Relaxed structures: I4/mmm Rb2HgO2(001) on F-43m SiGe(110)

4 cells of Rb2HgO2(001) on 3 of SiGe(110), with [1-10] along [001]; the film is strained by +1.5% and −4.3% in the plane and +1.1% along its normal. The learned potential PET-MAD placed the film on the substrate, for up to three pairs of terminations. DFT then relaxed up to 6 Å on each side of the interface, with the rest of the substrate held and the rest of the film rigid, and the same atoms of each slab alone.

The interface (36 Ge, 6 H, 12 Hg, 24 O, 24 Rb and 36 Si atoms), relaxed in r2SCAN+rVV10:
138
Lattice="0 5.5305 0 -11.7319 0 0 0 0 60.48" pbc="T T F"
H -11.718 0.519 7.389
H -7.808 0.519 7.389
H -3.897 0.519 7.389
H -9.77 3.64 7.36
H -5.859 3.64 7.36
H -1.949 3.64 7.36
Si -11.725 1.399 8.597
Si -7.814 1.399 8.597
Si -3.903 1.399 8.597
Ge -9.769 2.748 8.612
Ge -5.858 2.748 8.612
Ge -1.948 2.748 8.612
Ge -11.725 0.002 10.532
Ge -7.814 0.002 10.532
Ge -3.903 0.002 10.532
Si -9.771 4.153 10.531
Si -5.86 4.153 10.531
Si -1.95 4.153 10.531
Si -11.729 1.384 12.485
Si -7.819 1.384 12.485
Si -3.908 1.384 12.485
Ge -9.773 2.767 12.486
Ge -5.862 2.767 12.486
Ge -1.952 2.767 12.486
Ge -7.821 0 14.44
Ge -3.911 0 14.44
Ge 0 0 14.44
Si -9.777 4.148 14.44
Si -5.866 4.148 14.44
Si -1.955 4.148 14.44
Si -7.821 1.383 16.396
Si -3.911 1.383 16.396
Si 0 1.383 16.396
Ge -9.777 2.765 16.396
Ge -5.866 2.765 16.396
Ge -1.955 2.765 16.396
Ge -7.821 0 18.351
Ge -3.911 0 18.351
Ge 0 0 18.351
Si -9.777 4.148 18.351
Si -5.866 4.148 18.351
Si -1.955 4.148 18.351
Si -7.821 1.383 20.306
Si -3.911 1.383 20.306
Si 0 1.383 20.306
Ge -9.777 2.765 20.306
Ge -5.866 2.765 20.306
Ge -1.955 2.765 20.306
Ge -7.821 0 22.262
Ge -3.911 0 22.262
Ge 0 0 22.262
Si -9.777 4.148 22.262
Si -5.866 4.148 22.262
Si -1.955 4.148 22.262
Si -7.821 1.383 24.217
Si -3.911 1.383 24.217
Si 0 1.383 24.217
Ge -9.777 2.765 24.217
Ge -5.866 2.765 24.217
Ge -1.955 2.765 24.217
Ge -7.825 0.018 26.193
Ge -3.905 0.019 26.197
Ge -0.005 0.021 26.2
Si -9.784 4.161 26.166
Si -5.862 4.165 26.164
Si -1.954 4.154 26.167
Ge -9.791 2.754 28.132
Ge -5.858 2.75 28.123
Ge -1.954 2.756 28.14
Si -0.005 1.341 28.216
Si -7.824 1.38 28.174
Si -3.906 1.351 28.202
Si -9.788 4.6 29.605
Si -5.861 4.595 29.593
Si -1.956 4.603 29.615
Ge -7.818 0.232 30.325
Ge -3.921 0.221 30.389
Ge 0 0.215 30.416
Rb -11.036 2.383 33.546
Rb -5.171 2.363 33.514
Rb -2.221 5.182 33.649
Rb -8.109 5.159 33.766
O -8.093 2.392 34.295
O -2.225 2.41 34.265
O -5.15 5.14 34.26
O -11.038 5.154 34.271
Hg -8.114 2.396 36.245
Hg -2.249 2.405 36.216
Hg -5.172 5.148 36.212
Hg -11.057 5.156 36.223
O -8.134 2.396 38.213
O -2.269 2.397 38.187
O -11.069 5.16 38.193
O -5.199 5.159 38.183
Rb -11.062 2.395 38.627
Rb -5.196 2.395 38.627
Rb -8.129 5.16 38.627
Rb -2.263 5.16 38.627
Rb -8.13 2.394 40.971
Rb -2.264 2.394 40.971
Rb -11.063 5.16 40.971
Rb -5.197 5.16 40.971
O -11.063 2.393 41.421
O -5.197 2.393 41.421
O -8.13 5.159 41.421
O -2.264 5.159 41.421
Hg -11.064 2.393 43.406
Hg -5.198 2.393 43.406
Hg -8.131 5.159 43.406
Hg -2.265 5.159 43.406
O -11.062 2.394 45.391
O -5.197 2.394 45.391
O -8.129 5.159 45.391
O -2.264 5.159 45.391
Rb -8.129 2.395 45.839
Rb -2.263 2.395 45.839
Rb -11.062 5.16 45.839
Rb -5.196 5.16 45.839
Rb -11.063 2.394 48.183
Rb -5.197 2.394 48.183
Rb -8.13 5.16 48.183
Rb -2.264 5.16 48.183
O -8.13 2.393 48.634
O -2.264 2.393 48.634
O -11.063 5.159 48.634
O -5.197 5.159 48.634
Hg -8.128 2.397 50.602
Hg -2.262 2.397 50.602
Hg -11.061 5.162 50.602
Hg -5.195 5.162 50.602
O -8.121 2.4 52.571
O -2.255 2.4 52.571
O -11.054 5.165 52.571
O -5.188 5.165 52.571
Rb -11.058 2.4 53.109
Rb -5.192 2.4 53.109
Rb -8.125 5.165 53.109
Rb -2.259 5.165 53.109

The strained slab of I4/mmm Rb2HgO2(001) alone (12 Hg, 24 O and 24 Rb atoms), relaxed in r2SCAN+rVV10:
60
Lattice="0 5.5305 0 -11.7319 0 0 0 0 33.6" pbc="T T F"
Rb -11.06 2.409 7.152
Rb -5.193 2.409 7.153
Rb -8.126 5.174 7.154
Rb -2.259 5.174 7.154
O -8.122 2.41 7.633
O -2.256 2.41 7.633
O -11.055 5.175 7.633
O -5.189 5.175 7.633
Hg -8.13 2.405 9.601
Hg -2.264 2.405 9.601
Hg -11.063 5.17 9.601
Hg -5.197 5.17 9.601
O -8.138 2.4 11.568
O -2.272 2.4 11.568
O -11.07 5.165 11.568
O -5.205 5.165 11.568
Rb -11.067 2.4 12.029
Rb -5.201 2.4 12.029
Rb -8.134 5.165 12.029
Rb -2.268 5.165 12.029
Rb -8.135 2.4 14.373
Rb -2.269 2.4 14.373
Rb -11.068 5.165 14.373
Rb -5.202 5.165 14.373
O -11.068 2.398 14.824
O -5.202 2.398 14.824
O -8.135 5.164 14.824
O -2.269 5.164 14.824
Hg -11.069 2.398 16.808
Hg -5.203 2.398 16.808
Hg -8.136 5.164 16.808
Hg -2.27 5.164 16.808
O -11.068 2.399 18.793
O -5.202 2.399 18.793
O -8.134 5.164 18.793
O -2.269 5.164 18.793
Rb -8.134 2.4 19.241
Rb -2.268 2.4 19.241
Rb -11.067 5.165 19.241
Rb -5.201 5.165 19.241
Rb -11.068 2.4 21.585
Rb -5.202 2.4 21.585
Rb -8.135 5.165 21.585
Rb -2.269 5.165 21.585
O -8.135 2.398 22.036
O -2.269 2.398 22.036
O -11.068 5.164 22.036
O -5.202 5.164 22.036
Hg -8.133 2.402 24.004
Hg -2.267 2.402 24.004
Hg -11.066 5.167 24.004
Hg -5.2 5.167 24.004
O -8.126 2.405 25.973
O -2.26 2.405 25.973
O -11.059 5.17 25.973
O -5.193 5.17 25.973
Rb -11.063 2.405 26.511
Rb -5.197 2.405 26.511
Rb -8.13 5.17 26.511
Rb -2.264 5.17 26.511
